Relaxed structures: β-Al0.5Ga1.5O3/β-Al1.5In0.25Ga0.25O3 on β-AlGaO3(−201)

Each layer is strained to the substrate's lattice, and an alloy is one ordered cell. In a superlattice, the layers' middles were held while the interfaces relaxed.

A superlattice of the two layers (Al24Ga21In3O72), relaxed in r2SCAN:
120
Lattice="14.4621 0 0 0 2.974 0 5.8297 0 27.979" pbc="T T T"
Al 4.957 0 -0.001
O 3.254 0 0.949
O 12.795 0 1.029
O 5.602 1.487 0.958
O 10.403 1.487 0.975
O 8.101 0 1.202
O 0.902 1.487 1.237
Ga 14.457 0 1.809
Ga 7.231 1.487 1.808
Ga 3.385 0 2.806
Ga 10.617 1.487 2.841
O 9.742 0 3.463
O 2.539 1.487 3.457
O 5.042 0 3.601
O 14.541 0 3.683
O 7.429 1.487 3.671
O 12.239 1.487 3.704
Ga 5.685 1.487 4.643
Al 8.345 0 4.679
Al 12.876 0 4.671
Ga 1.065 1.487 4.708
O 6.68 0 5.67
O 8.972 1.487 5.658
O 13.791 1.487 5.696
O 1.708 0 5.751
O 11.48 0 5.892
O 4.233 1.487 5.92
Ga 3.358 0 6.528
Ga 10.602 1.487 6.495
Ga 6.786 0 7.525
Ga 14.004 1.487 7.557
O 5.911 1.487 8.132
O 13.126 0 8.161
O 8.436 0 8.301
O 3.464 0 8.383
O 10.814 1.487 8.356
O 15.634 1.487 8.395
Al 11.704 0 9.341
Ga 9.079 1.487 9.345
Al 16.26 0 9.374
Ga 4.451 1.487 9.365
O 2.726 1.487 10.337
O 12.319 1.487 10.316
O 10.043 0 10.356
O 5.069 0 10.471
O 14.872 0 10.589
O 7.589 1.487 10.586
Ga 13.945 1.487 11.108
Ga 6.743 0 11.238
Ga 3.15 1.487 12.147
Ga 10.096 0 12.214
O 16.754 0 12.752
O 9.222 1.487 12.812
O 13.978 1.487 12.956
O 6.963 0 13.089
O 11.689 0 13.071
O 4.72 1.487 13.083
In 15.091 0 14.006
Al 5.329 0 14.066
Al 7.886 1.487 14.073
Ga 12.302 1.487 14.121
O 8.519 0 15.058
O 6.252 1.487 15.061
O 13.231 0 15.18
O 3.904 0 15.261
O 15.76 1.487 15.27
O 10.823 1.487 15.35
Ga 17.461 1.487 15.819
Al 10.07 0 15.892
Al 6.495 1.487 16.84
Al 13.454 0 16.965
O 5.704 0 17.362
O 12.65 1.487 17.471
O 10.311 0 17.674
O 8.031 1.487 17.693
O 17.329 1.487 17.66
O 14.988 0 17.813
In 4.014 0 18.673
Al 8.694 0 18.671
Al 11.256 1.487 18.668
Al 15.655 1.487 18.754
O 11.901 0 19.668
O 9.622 1.487 19.658
O 16.568 0 19.785
O 7.287 0 19.882
O 4.701 1.487 19.91
O 14.245 1.487 19.972
Al 13.47 0 20.496
Ga 6.405 1.487 20.462
Al 9.871 1.487 21.444
Al 16.816 0 21.573
O 9.076 0 21.977
O 16.03 1.487 22.11
O 13.686 0 22.298
O 6.249 1.487 22.3
O 11.396 1.487 22.329
O 18.357 0 22.439
In 7.417 0 23.334
Al 12.071 0 23.292
Al 14.636 1.487 23.334
Al 19.025 1.487 23.379
O 15.295 0 24.286
O 12.984 1.487 24.349
O 5.507 0 24.427
O 10.654 0 24.492
O 8.118 1.487 24.579
O 17.643 1.487 24.629
Al 16.844 0 25.121
Ga 9.83 1.487 25.156
Al 5.81 0 26.209
Al 13.051 1.487 26.171
O 12.221 0 26.713
O 19.488 1.487 26.757
O 16.949 0 26.923
O 7.397 0 27.021
O 9.845 1.487 27.009
O 14.615 1.487 26.984
Al 15.307 0 27.941
Al 8.106 1.487 27.936
Ga 17.966 1.487 27.953
